Relaxed structures from a DFT study of P substituting for Co at the coincidence interface of B20 CoSi(001) with O-terminated α-quartz SiO2(0001)

They can include metastable forms and reference structures, such as a clean host or a free molecule. Learned potentials proposed many of the starting structures, and made any amorphous part.

A periodic cell (Co80O84PSi116), relaxed in r2SCAN with the first 53 atoms held:
281
Lattice="8.7644 0 0 -4.3822 17.5288 0 0.4487 0.4788 22.386" pbc="T T T"
Si 4.961 2.106 0.055
Si 5.24 7.024 0.192
Co 1.742 8.999 0.379
Si 0.798 11.449 0.407
Si 0.875 2.585 0.453
Si -3.545 15.672 0.505
Si 0.904 15.664 0.513
Co 1.72 0.313 0.612
Co 6.08 4.742 0.554
Co 1.71 4.808 0.555
Si 0.775 6.864 0.585
Co 6.117 9.206 0.722
Co 1.696 13.531 0.729
Co 6.09 0.322 0.773
Co -2.66 13.545 0.801
Si -0.496 4.602 1.247
Si 8.269 0.207 1.279
Si -0.508 8.976 1.32
Si 3.877 13.313 1.329
Si 3.868 0.141 1.441
Co 3.057 2.437 1.383
Si 3.843 4.599 1.356
Co -1.408 6.84 1.446
Co 3.075 6.915 1.446
Si 3.875 9.056 1.356
Co -1.292 11.284 1.366
Si -0.504 13.457 1.439
Co 7.423 2.461 1.516
Co 2.893 11.208 1.535
Co -1.381 15.606 1.588
Co 3.031 15.618 1.562
Si 5.923 9.866 20.24
Si 1.779 1.91 20.289
Si 1.935 6.838 20.293
Si 1.665 12.05 20.29
Si -2.712 14.77 20.303
Si 1.408 17.558 20.334
Si 5.902 5.007 20.362
O 5.599 11.293 20.96
O 2.257 5.487 21.055
O 2.32 0.68 21.152
O 5.605 1.396 21.216
O 0.958 2.953 21.24
O -2.026 13.551 21.185
O 5.63 6.295 21.336
O 5.339 15.816 21.296
O 1.158 16.252 21.252
O 1.503 8 21.426
O 6.083 8.739 21.401
O 1.635 10.843 21.438
O 1.351 13.187 21.415
O 6.093 3.86 21.544
Si -2.283 12.115 22.076
Co 0.835 1.564 2.683
Co 5.189 1.588 2.733
Si 1.704 3.797 2.686
Si 6.033 3.791 2.651
Co 0.833 5.941 2.708
Co 5.181 5.952 2.682
Si 1.686 8.198 2.69
Si 6.038 8.171 2.726
Co 0.756 10.284 2.693
Co 5.198 10.338 2.788
Si -2.731 12.51 2.776
Si 1.661 12.563 2.793
Co 0.808 14.722 2.84
Co 5.157 14.706 2.783
Si -2.722 16.94 2.781
Si 1.686 16.938 2.811
Si -1.336 5.948 3.524
Si 3.06 5.971 3.537
Si -1.354 10.351 3.542
Si 3.049 1.581 3.554
Si 7.438 1.584 3.564
Co -0.41 3.724 3.591
Co 3.93 3.709 3.598
Co -0.447 8.094 3.617
Co 3.937 8.112 3.626
Si 3.042 10.35 3.583
Si -1.345 14.726 3.644
Si 3.045 14.724 3.63
Co -0.456 12.476 3.671
Co 3.915 12.474 3.684
Co -0.45 16.867 3.699
Co 3.946 16.88 3.672
Co 1.738 0.264 4.934
Co 6.126 0.257 4.941
Si 0.867 2.392 4.94
Si 5.25 2.393 4.934
Co 1.747 4.629 4.866
Co 6.12 4.624 4.855
Si 0.87 6.773 4.923
Si 5.246 6.756 4.915
Co 1.727 9.024 4.884
Co 6.105 9.014 4.894
Co -2.644 13.398 4.95
Si 0.855 11.153 4.969
Si 5.248 11.166 4.984
Co 1.728 13.396 4.972
Si -3.526 15.55 5.008
Si 0.868 15.556 5.036
Si -0.509 4.588 5.719
Si 3.88 4.566 5.727
Si -0.524 8.977 5.744
Si 3.873 8.959 5.742
Si 3.851 0.199 5.836
Si 8.244 0.206 5.809
Co 3.004 2.414 5.822
Co 7.391 2.45 5.79
Co -1.387 6.814 5.77
Co 3.003 6.813 5.786
Co -1.371 11.212 5.837
Si -0.491 13.348 5.819
Si 3.868 13.343 5.819
Co 2.968 11.218 5.854
Co -1.382 15.614 5.873
Co 3.006 15.6 5.863
Co 0.776 1.526 7.088
Co 5.184 1.51 7.057
Si 1.679 3.725 7.101
Co 0.814 5.895 7.06
Co 5.179 5.89 7.061
Si 1.686 8.119 7.149
Si 6.035 8.118 7.101
Co 0.828 10.246 7.094
Co 5.177 10.276 7.094
Co 5.177 14.674 7.141
Si 6.08 3.717 7.158
Si -2.708 12.514 7.191
Co 0.84 14.677 7.152
Si -2.716 16.907 7.221
Si 1.644 12.494 7.335
Si 1.663 16.948 7.271
Co -0.432 3.747 7.931
Co 3.937 3.708 7.897
Si 3.024 5.907 7.894
Si 7.447 5.968 7.917
Co -0.466 8.076 7.931
Si 3.012 10.204 7.88
Si -1.334 14.624 7.869
Si 3.019 14.694 7.94
Si 7.382 1.535 7.955
Co 3.885 8.061 7.968
Si -1.244 10.363 7.995
Co 3.921 12.376 8.035
Co 3.885 16.922 8.043
Si 3.133 1.571 8.06
Co -0.524 12.507 8.077
Co -0.469 16.831 8.204
Co 1.668 0.339 9.239
Co 1.663 4.597 9.233
Co 6.165 4.691 9.198
Co 6.073 9.03 9.185
Si 5.25 6.747 9.39
Si 0.826 6.83 9.416
Si 5.403 11.14 9.419
Co -2.696 13.333 9.363
Co 1.758 16.01 9.398
Si 0.767 2.407 9.506
Co 1.954 8.934 9.548
Co 5.461 0.844 9.565
Co 2.084 13.415 9.556
Co 0.692 11.035 9.674
Si -2.503 15.679 9.742
Co 4.099 15.125 9.797
Co 7.211 2.629 9.851
Si 4.011 4.642 9.891
P 2.839 11.373 9.889
Co -0.417 14.639 9.882
Si -0.534 9.07 9.954
Co 3.06 2.5 10.085
Co 2.958 6.631 10.081
Co -1.329 6.959 10.104
Si -0.496 4.707 10.154
Si 3.229 17.604 10.177
Si 4.098 8.633 10.364
Si -0.835 12.482 10.478
Si -0.848 17.706 10.473
Si 4.216 13.093 10.622
Si 1.71 14.831 11.237
Si 5.668 2.135 11.363
Si 1.895 5.129 11.379
Si 1.28 9.971 11.531
O 3.805 17.697 11.737
O 0.21 4.982 11.879
O 7.07 6.751 11.943
O 4.25 2.777 11.97
O 4.451 8.658 11.977
O -1.242 12.125 12.043
O 0.193 14.957 11.964
O -1.079 17.189 12.045
O 4.301 12.842 12.238
O -0.034 9.793 12.512
O 2.614 14.855 12.601
O 2.421 10.05 12.708
O 6.444 1.834 12.785
O 2.519 4.537 12.76
Si -0.777 5.932 12.92
Si -0.513 16.014 13.01
Si 7.807 0.987 13.09
Si 3.474 8.925 13.234
Si -0.809 11.061 13.185
Si 3.596 3.463 13.306
Si 3.547 13.76 13.342
O 0.249 1.947 13.593
O 2.713 7.585 13.746
O 0.243 6.787 13.819
O -1.614 15.178 13.84
O 7.224 4.878 13.871
O -2.086 10.418 13.89
O 0.531 16.688 14.022
O 2.833 2.307 14.112
O 4.682 4.227 14.185
O 0.153 11.832 14.224
O 2.648 12.801 14.249
O 4.63 14.563 14.185
O 3.065 17.489 14.281
O 4.318 9.474 14.476
Si 1.509 7.143 14.741
Si 1.367 2.082 14.767
Si 6.082 4.51 14.941
Si -2.706 14.628 14.902
Si 5.814 9.688 15.02
Si 1.441 12.208 15.118
Si 1.723 17.036 15.056
O 6.455 8.278 15.5
O -2.349 13.163 15.511
O 1.407 0.698 15.57
O 1.904 5.858 15.635
O 6.526 3.172 15.718
O 1.085 3.335 15.743
O 1.132 8.375 15.714
O 2.006 10.883 15.834
O 2.103 15.694 15.862
O 5.607 0.698 16.036
O 5.849 5.736 15.967
O -2.86 15.634 16.136
O 0.994 13.307 16.215
O 5.712 10.677 16.28
Si 1.469 4.641 16.617
Si 6.082 7.183 16.641
Si 1.454 9.626 16.673
Si 5.934 12.204 16.732
Si -3.006 17.117 16.73
Si 5.996 2.081 16.792
Si 1.454 14.682 16.938
O 4.707 7.665 17.345
O 4.515 12.711 17.313
O 0.058 10.083 17.357
O 4.704 2.685 17.538
O 0.133 5.011 17.452
O 0.143 15.376 17.549
O 4.362 17.197 17.541
O 2.722 4.397 17.605
O 7.275 7.072 17.733
O -1.712 17.333 17.664
O 7.198 1.818 17.83
O 2.583 9.242 17.754
O -1.667 12.126 17.86
O 2.569 14.361 18.063
Si 3.809 8.447 18.433
Si 3.781 3.581 18.516
Si -0.536 6.019 18.527
Si -0.654 11.014 18.462
Si -0.688 16.399 18.487
Si 8.169 0.77 18.59
Si 3.758 13.391 18.567
O 0.692 1.54 19.14
O 0.338 17.458 19.139
O 4.729 9.51 19.235
O 4.742 4.625 19.329
O 0.646 6.8 19.289
O 0.469 11.856 19.253
O 4.886 14.198 19.363
O 3.214 7.383 19.472
O -1.44 10.015 19.462
O 3.057 12.258 19.508
O -1.518 15.454 19.49
O 3.026 2.646 19.561
O 7.292 5.198 19.572
O 2.912 17.563 19.732

A periodic cell (Co80O84PSi116), relaxed in r2SCAN with the first 53 atoms held:
281
Lattice="8.7644 0 0 -4.3822 17.5288 0 0.4487 0.4788 22.386" pbc="T T T"
Si 4.961 2.106 0.055
Si 5.24 7.024 0.192
Co 1.742 8.999 0.379
Si 0.798 11.449 0.407
Si 0.875 2.585 0.453
Si -3.545 15.672 0.505
Si 0.904 15.664 0.513
Co 1.72 0.313 0.612
Co 6.08 4.742 0.554
Co 1.71 4.808 0.555
Si 0.775 6.864 0.585
Co 6.117 9.206 0.722
Co 1.696 13.531 0.729
Co 6.09 0.322 0.773
Co -2.66 13.545 0.801
Si -0.496 4.602 1.247
Si 8.269 0.207 1.279
Si -0.508 8.976 1.32
Si 3.877 13.313 1.329
Si 3.868 0.141 1.441
Co 3.057 2.437 1.383
Si 3.843 4.599 1.356
Co -1.408 6.84 1.446
Co 3.075 6.915 1.446
Si 3.875 9.056 1.356
Co -1.292 11.284 1.366
Si -0.504 13.457 1.439
Co 7.423 2.461 1.516
Co 2.893 11.208 1.535
Co -1.381 15.606 1.588
Co 3.031 15.618 1.562
Si 5.923 9.866 20.24
Si 1.779 1.91 20.289
Si 1.935 6.838 20.293
Si 1.665 12.05 20.29
Si -2.712 14.77 20.303
Si 1.408 17.558 20.334
Si 5.902 5.007 20.362
O 5.599 11.293 20.96
O 2.257 5.487 21.055
O 2.32 0.68 21.152
O 5.605 1.396 21.216
O 0.958 2.953 21.24
O -2.026 13.551 21.185
O 5.63 6.295 21.336
O 5.339 15.816 21.296
O 1.158 16.252 21.252
O 1.503 8 21.426
O 6.083 8.739 21.401
O 1.635 10.843 21.438
O 1.351 13.187 21.415
O 6.093 3.86 21.544
Si -2.283 12.115 22.076
Si 6.033 3.796 2.65
Co 0.834 1.567 2.685
Co 5.189 1.593 2.731
Si 1.702 3.8 2.683
Co 0.832 5.947 2.706
Co 5.179 5.957 2.681
Si 1.686 8.205 2.688
Si 6.035 8.177 2.726
Co 0.752 10.291 2.695
Co 5.192 10.343 2.791
Si -2.738 12.517 2.78
Si 1.658 12.568 2.794
Co 0.8 14.726 2.844
Co 5.149 14.712 2.788
Si -2.726 16.944 2.787
Si 1.687 16.942 2.813
Si -1.34 5.956 3.521
Si 3.061 5.982 3.535
Si -1.361 10.362 3.543
Si 3.046 1.587 3.55
Si 7.438 1.587 3.567
Co -0.414 3.73 3.589
Co 3.929 3.719 3.596
Co -0.449 8.106 3.612
Co 3.933 8.125 3.634
Si 3.039 10.362 3.586
Si -1.359 14.735 3.648
Si 3.037 14.737 3.639
Co -0.466 12.488 3.674
Co 3.909 12.487 3.691
Co -0.454 16.875 3.693
Co 3.939 16.887 3.681
Co 1.732 0.279 4.945
Co 6.131 0.264 4.95
Si 0.854 2.397 4.939
Si 5.261 2.407 4.925
Co 1.743 4.643 4.857
Co 6.112 4.633 4.854
Si 0.876 6.79 4.913
Si 5.244 6.773 4.912
Co 1.727 9.039 4.882
Co 6.09 9.03 4.895
Si 0.849 11.171 4.962
Si 5.233 11.179 4.995
Co -2.677 13.417 4.955
Co 1.726 13.406 4.972
Si -3.547 15.569 5.027
Si 0.859 15.567 5.033
Si -0.512 4.617 5.698
Si 3.875 4.592 5.726
Co -1.384 6.837 5.745
Si -0.537 8.992 5.732
Si 3.879 0.206 5.806
Si 8.24 0.214 5.835
Co 3.008 2.457 5.798
Co 7.392 2.459 5.797
Co 3.006 6.832 5.79
Si 3.859 8.982 5.769
Co -1.393 11.229 5.844
Si -0.525 13.372 5.81
Si 3.859 13.367 5.835
Co 2.962 11.23 5.857
Co -1.412 15.641 5.862
Co 2.986 15.63 5.892
Co 0.841 5.926 7.048
Co 0.766 1.532 7.121
Co 5.208 1.553 7.057
Si 1.665 3.762 7.068
Co 5.173 5.909 7.05
Si 1.694 8.134 7.13
Si 6.052 8.155 7.085
Co 0.809 10.242 7.059
Co 5.155 10.294 7.114
Co 0.8 14.689 7.131
Si 6.067 3.744 7.164
Si -2.74 12.549 7.207
Co 5.138 14.742 7.187
Si -2.735 16.935 7.285
Si 1.682 16.943 7.333
Si 1.633 12.483 7.352
Si 3.143 1.541 7.866
Co -0.433 3.828 7.885
Si 3.037 5.949 7.934
Si -1.289 6.02 7.881
Co -0.447 8.101 7.928
Si 2.988 10.285 7.935
Si 2.909 14.633 7.946
Si -1.386 14.675 7.877
Si 7.354 1.57 7.963
Co 3.879 3.718 7.989
Co 3.892 8.062 8.038
Si -1.248 10.419 8.024
Co 3.891 12.488 8.032
Co -0.546 12.577 8.036
Co -0.446 16.851 8.12
Co 3.852 16.932 8.219
Co 1.7 4.611 9.243
Co 6.18 4.785 9.164
Co 6.149 9.051 9.166
Co 1.897 0.505 9.304
Si 5.341 6.854 9.298
Si 0.49 2.331 9.394
Si 0.841 6.801 9.411
Co 1.784 8.887 9.397
Co 0.69 11.062 9.432
Si 5.245 11.108 9.443
Co -2.736 13.366 9.356
Co 1.633 15.8 9.486
Co 5.973 0.585 9.625
Co 1.856 13.224 9.654
Si -2.741 15.75 9.732
Co 7.096 2.804 9.786
Co 3.97 14.889 9.795
P 2.803 2.713 9.895
Co -0.564 14.828 9.89
Si 4.164 4.734 9.983
Si -0.49 9.115 9.991
Co 2.938 11.04 9.989
Co -1.293 7.002 10.127
Si -0.487 4.757 10.15
Co 2.995 6.636 10.243
Si 4.036 9.015 10.151
Si -0.817 12.55 10.368
Si -0.446 17.211 10.383
Si 3.342 16.988 10.484
Si 4.076 12.854 10.634
Si 1.637 14.588 11.347
Si 5.887 1.964 11.426
Si 1.931 5.083 11.437
Si 1.618 9.977 11.421
O 4.055 8.041 11.577
O 0.246 4.93 11.89
O -1.171 12.149 11.942
O 4.041 17.434 11.902
O 7.169 6.789 11.986
O -0.884 17.14 12.004
O 0.173 14.821 12.124
O 4.565 2.597 12.165
O 0.155 9.938 12.215
O 4.329 12.693 12.258
O 2.599 4.322 12.701
O 2.574 14.628 12.693
O 6.801 1.76 12.775
O 2.509 9.693 12.785
Si -0.645 5.971 12.935
Si 3.649 8.59 13.079
Si -0.519 11.168 13.052
Si -0.372 16.033 13.087
Si 8.087 0.874 13.168
Si 3.794 3.398 13.32
Si 3.707 13.691 13.364
O 0.564 1.838 13.559
O 0.522 6.828 13.65
O 4.899 9.282 13.787
O 0.586 12.014 13.872
O 4.85 14.652 13.93
O 0.776 16.771 13.934
O 7.399 5.007 14.006
O 3.058 7.402 13.999
O -1.545 10.458 14.047
O 4.805 4.381 14.088
O -1.433 15.361 14.094
O 3.072 2.353 14.311
O 3.283 17.504 14.443
O 3.052 12.802 14.534
Si 1.573 2.021 14.822
Si 1.664 7.06 14.765
Si 6.058 9.674 14.83
Si 6.154 4.593 14.947
Si -2.648 14.677 14.914
Si 1.648 12.23 15.075
Si 1.864 17.07 15.089
O 6.585 8.32 15.547
O -2.358 13.176 15.469
O 1.587 0.607 15.567
O 1.865 5.725 15.628
O 6.52 3.223 15.711
O 1.223 8.285 15.716
O 1.109 3.203 15.826
O 1.971 10.819 15.767
O 2.134 15.701 15.888
O 5.686 0.723 16.044
O 5.87 5.789 15.99
O 5.518 10.699 15.954
O 1.045 13.29 16.143
O -3.015 15.567 16.195
Si 1.481 9.571 16.649
Si 5.895 12.13 16.609
Si 1.445 4.55 16.656
Si 6.133 7.227 16.661
Si -3.016 17.076 16.75
Si 6.011 2.127 16.79
Si 1.479 14.651 16.919
O 4.748 7.704 17.342
O 4.539 12.626 17.331
O 0.099 9.974 17.378
O 4.693 2.691 17.522
O 0.105 4.958 17.466
O 4.333 17.279 17.501
O 0.159 15.314 17.554
O 2.696 4.384 17.659
O 2.629 9.259 17.729
O -1.673 11.935 17.691
O -1.733 17.238 17.704
O 7.304 7.079 17.765
O 7.193 1.901 17.862
O 2.596 14.311 18.036
Si 3.826 8.453 18.432
Si -0.63 10.947 18.434
Si 3.785 3.57 18.53
Si -0.527 5.995 18.536
Si -0.663 16.343 18.5
Si 8.158 0.822 18.585
Si 3.786 13.353 18.559
O 0.701 1.561 19.132
O 0.353 17.427 19.126
O 4.73 9.524 19.236
O 0.469 11.837 19.228
O 4.747 4.624 19.327
O 0.662 6.779 19.278
O 4.905 14.195 19.34
O 3.213 7.391 19.464
O -1.431 10.001 19.473
O 3.067 12.25 19.523
O -1.473 15.411 19.528
O 3.052 2.627 19.582
O 7.299 5.192 19.588
O 2.911 17.592 19.723

A periodic cell (Co80O84PSi116), relaxed in r2SCAN with the first 53 atoms held:
281
Lattice="8.7644 0 0 -4.3822 17.5288 0 0.4487 0.4788 22.386" pbc="T T T"
Si 4.961 2.106 0.055
Si 5.24 7.024 0.192
Co 1.742 8.999 0.379
Si 0.798 11.449 0.407
Si 0.875 2.585 0.453
Si -3.545 15.672 0.505
Si 0.904 15.664 0.513
Co 1.72 0.313 0.612
Co 6.08 4.742 0.554
Co 1.71 4.808 0.555
Si 0.775 6.864 0.585
Co 6.117 9.206 0.722
Co 1.696 13.531 0.729
Co 6.09 0.322 0.773
Co -2.66 13.545 0.801
Si -0.496 4.602 1.247
Si 8.269 0.207 1.279
Si -0.508 8.976 1.32
Si 3.877 13.313 1.329
Si 3.868 0.141 1.441
Co 3.057 2.437 1.383
Si 3.843 4.599 1.356
Co -1.408 6.84 1.446
Co 3.075 6.915 1.446
Si 3.875 9.056 1.356
Co -1.292 11.284 1.366
Si -0.504 13.457 1.439
Co 7.423 2.461 1.516
Co 2.893 11.208 1.535
Co -1.381 15.606 1.588
Co 3.031 15.618 1.562
Si 5.923 9.866 20.24
Si 1.779 1.91 20.289
Si 1.935 6.838 20.293
Si 1.665 12.05 20.29
Si -2.712 14.77 20.303
Si 1.408 17.558 20.334
Si 5.902 5.007 20.362
O 5.599 11.293 20.96
O 2.257 5.487 21.055
O 2.32 0.68 21.152
O 5.605 1.396 21.216
O 0.958 2.953 21.24
O -2.026 13.551 21.185
O 5.63 6.295 21.336
O 5.339 15.816 21.296
O 1.158 16.252 21.252
O 1.503 8 21.426
O 6.083 8.739 21.401
O 1.635 10.843 21.438
O 1.351 13.187 21.415
O 6.093 3.86 21.544
Si -2.283 12.115 22.076
Co 0.836 1.568 2.688
Co 5.186 1.594 2.732
Si 1.701 3.798 2.696
Si 6.034 3.795 2.657
Co 0.832 5.938 2.718
Co 5.18 5.948 2.695
Si 1.686 8.191 2.701
Si 6.036 8.164 2.734
Co 0.757 10.277 2.699
Co 5.199 10.329 2.796
Si -2.733 12.503 2.775
Si 1.66 12.557 2.792
Co 0.807 14.719 2.835
Co 5.156 14.707 2.776
Si -2.722 16.945 2.778
Si 1.684 16.936 2.8
Si -1.338 5.944 3.536
Si -1.354 10.341 3.549
Si 3.048 1.59 3.561
Si 7.443 1.594 3.566
Co -0.416 3.722 3.612
Co 3.925 3.718 3.607
Si 3.059 5.97 3.552
Co -0.448 8.085 3.628
Co 3.938 8.104 3.647
Si 3.044 10.343 3.588
Si -1.349 14.72 3.635
Si 3.045 14.719 3.621
Co -0.457 12.467 3.672
Co 3.919 12.466 3.685
Co -0.455 16.867 3.689
Co 3.948 16.882 3.667
Co 1.722 0.274 4.933
Co 6.152 0.255 4.907
Si 5.267 2.408 4.917
Co 1.74 4.632 4.89
Co 6.125 4.617 4.876
Si 5.245 6.742 4.944
Si 0.87 6.769 4.947
Co 1.734 9.016 4.899
Co 6.103 9.001 4.912
Co -2.652 13.396 4.944
Si 0.866 2.399 4.961
Si 0.863 11.152 4.97
Si 5.249 11.155 4.995
Co 1.742 13.389 4.965
Si -3.531 15.55 4.999
Si 0.868 15.555 5.012
Si 3.829 0.191 5.812
Si 8.245 0.227 5.807
Co 2.993 2.425 5.835
Co 7.394 2.475 5.836
Si -0.512 4.578 5.763
Si 3.884 4.559 5.759
Co -1.383 6.787 5.796
Co 3.014 6.812 5.818
Si -0.528 8.96 5.755
Si 3.872 8.961 5.78
Co -1.372 11.204 5.848
Si 3.88 13.343 5.819
Si -0.502 13.351 5.804
Co -1.398 15.616 5.848
Co 3.018 15.601 5.834
Co 2.98 11.216 5.86
Co 5.2 1.461 6.941
Co 0.776 1.538 7.13
Si 1.672 3.751 7.116
Co 5.232 5.848 7.108
Co 0.798 5.888 7.097
Si 6.062 8.12 7.113
Co 0.825 10.227 7.077
Co 5.171 10.274 7.12
Co 0.829 14.675 7.109
Co 5.18 14.698 7.143
Si 1.7 8.113 7.152
Si -2.706 12.525 7.196
Si -2.703 16.921 7.217
Si 1.722 16.917 7.233
Si 6.094 3.671 7.304
Si 1.667 12.473 7.367
Si 3.051 5.935 7.936
Co -0.454 8.062 7.943
Si 3.016 10.287 7.939
Si 2.943 14.644 7.892
Si -1.338 14.664 7.862
Co 3.901 3.732 7.953
Si 7.421 5.942 7.97
Si -1.233 10.409 8.033
Co 3.926 12.499 8.038
Co -0.515 12.568 8.031
Si 7.342 1.526 8.063
Si 3.246 1.565 8.12
Co -0.436 3.689 8.148
Co 3.926 8.037 8.055
Co 3.89 16.942 8.059
Co -0.391 16.858 8.153
Co 5.465 2.192 9.204
Co 6.16 9.041 9.172
Co 1.68 0.348 9.258
Si 1.019 2.462 9.311
Co 1.72 4.679 9.29
Co -2.679 13.312 9.339
Si 5.341 6.762 9.355
Si 0.865 6.859 9.448
Co 1.81 8.917 9.391
Co 6.222 4.599 9.491
Co 0.717 11.081 9.454
Si 5.269 11.102 9.458
Co 1.896 15.978 9.462
Co 1.897 13.301 9.64
Co 4.141 14.828 9.673
Si -2.589 15.654 9.764
Co -0.459 14.707 9.876
P 0.768 17.714 9.949
Si 4.035 4.673 9.95
Si -0.477 9.119 9.986
Co 2.958 11.072 9.991
Co -1.308 7.011 10.142
Si 4.051 9.024 10.144
Co 3.033 2.571 10.222
Si -0.435 4.9 10.181
Co 3.014 6.676 10.246
Si 3.888 16.931 10.302
Si -0.773 12.533 10.394
Si 4.09 12.879 10.631
Si 3.116 0.294 10.873
Si 5.913 2.886 11.17
Si 1.638 14.803 11.29
Si 1.949 5.112 11.449
Si 1.629 10.001 11.428
O 4.074 8.052 11.571
O 3.902 17.746 11.714
O 0.22 4.944 11.89
O 4.438 2.835 12.037
O 7.18 6.861 12.033
O -1.166 12.147 11.966
O 0.124 15.135 11.969
O 0.18 9.945 12.25
O 6.959 2.383 12.335
O 4.32 12.782 12.257
O -1.504 17.149 12.359
O 2.5 14.698 12.685
O 2.553 4.504 12.833
O 2.542 9.715 12.78
Si 7.95 1.23 12.934
Si -0.637 6.02 12.956
Si 3.678 8.609 13.071
Si -0.507 11.172 13.076
Si -0.559 16.066 13.129
Si 3.731 3.515 13.349
Si 3.662 13.776 13.343
O 0.498 1.986 13.511
O 0.567 6.841 13.646
O 4.94 9.299 13.762
O 0.589 12.043 13.88
O 4.803 14.734 13.937
O 0.538 16.905 13.939
O 7.41 5.067 14.043
O 3.099 7.426 14.006
O 7.319 0.358 14.139
O 4.833 4.37 14.123
O -1.516 10.468 14.097
O -1.386 15.125 14.125
O 3.029 2.366 14.229
O 3.045 12.86 14.511
Si 1.523 2.061 14.771
Si 1.697 7.103 14.765
Si 6.076 9.661 14.838
Si -2.696 14.632 14.926
Si 6.18 4.617 14.984
Si 1.721 17.231 14.982
Si 1.644 12.305 15.074
O 1.509 0.626 15.491
O 6.592 8.291 15.535
O -2.468 13.126 15.468
O 6.566 3.238 15.718
O 1.88 5.787 15.663
O 1.256 8.362 15.671
O 2.13 15.861 15.749
O 1.137 3.243 15.808
O 1.963 10.921 15.825
O 5.856 5.784 16.041
O 5.506 10.641 15.989
O 5.597 0.797 16.057
O 1.052 13.428 16.079
O -2.996 15.585 16.181
Si 1.486 9.625 16.645
Si 5.855 12.084 16.629
Si 1.438 4.59 16.657
Si 6.126 7.238 16.679
Si -3.02 17.106 16.708
Si 6 2.174 16.807
Si 1.525 14.793 16.823
O 4.738 7.734 17.336
O 4.509 12.588 17.349
O 0.077 4.982 17.439
O 0.088 9.979 17.369
O 4.69 2.779 17.512
O 0.217 15.425 17.517
O 4.331 17.309 17.465
O 2.661 4.42 17.691
O 2.621 9.288 17.731
O -1.687 11.932 17.69
O -1.728 17.286 17.652
O 7.29 7.102 17.792
O 7.173 1.907 17.876
O 2.671 14.42 17.908
Si 3.814 8.472 18.432
Si -0.639 10.946 18.433
Si 3.764 3.608 18.544
Si -0.538 6.004 18.537
Si 3.773 13.406 18.523
Si -0.673 16.385 18.477
Si 8.152 0.824 18.577
O 0.693 1.555 19.137
O 4.718 9.535 19.246
O 0.459 11.826 19.237
O 0.319 17.464 19.151
O 4.723 4.652 19.348
O 0.658 6.77 19.282
O 4.902 14.208 19.33
O 3.201 7.399 19.452
O -1.437 9.991 19.465
O 3.024 12.327 19.487
O -1.497 15.421 19.474
O 3.047 2.627 19.572
O 7.292 5.179 19.576
O 2.903 17.573 19.7
